YMoSe3 (P3m1)

The formula and the starting structure were drawn at random, so another structure may well be more stable.

Structure relaxed by PBE+D3(BJ) in the program VASP.

Computing times, on virtual CPUs of a shared server
Method | k-points | One run
PBE+D3(BJ) (VASP) | 10×10×4 | 2.7 min on 2 CPUs
One run is the wall time to compute the 5-atom cell from scratch, at fixed geometry with those k-points, plus any analysis of its bands, orbitals and charges, which differs between methods.

The density of states is a broadened average over interpolated bands, and can be 20% or more from the value at the Fermi level itself. The spins were started parallel, and another order may lie lower.

data_YMoSe3
_symmetry_space_group_name_H-M 'P3m1'
_symmetry_Int_Tables_number 156
_cell_length_a 3.947
_cell_length_b 3.947
_cell_length_c 9.523
_cell_angle_alpha 90
_cell_angle_beta 90
_cell_angle_gamma 120
loop_
_atom_site_label
_atom_site_fract_x
_atom_site_fract_y
_atom_site_fract_z
Se1 0.6667 0.3333 0.0128
Se2 0 0 0.3591
Se3 0.3333 0.6667 0.7106
Y1 0.3333 0.6667 0.1715
Mo1 0 0 0.6136

Property | PBE+D3(BJ)
Formation energy (eV/atom) | −0.773
Spin moment per atom (μB) | 0.25
Volume per atom (Å³) | 25.70
Density of states at E_F (states/eV per atom) | 0.48

It has no band gap in PBE+D3(BJ), and the states at the Fermi level are mainly Mo d. Local-orbital LDA in the program CP2K disagrees on the density of states at E_F, giving 0.88 states/eV per atom.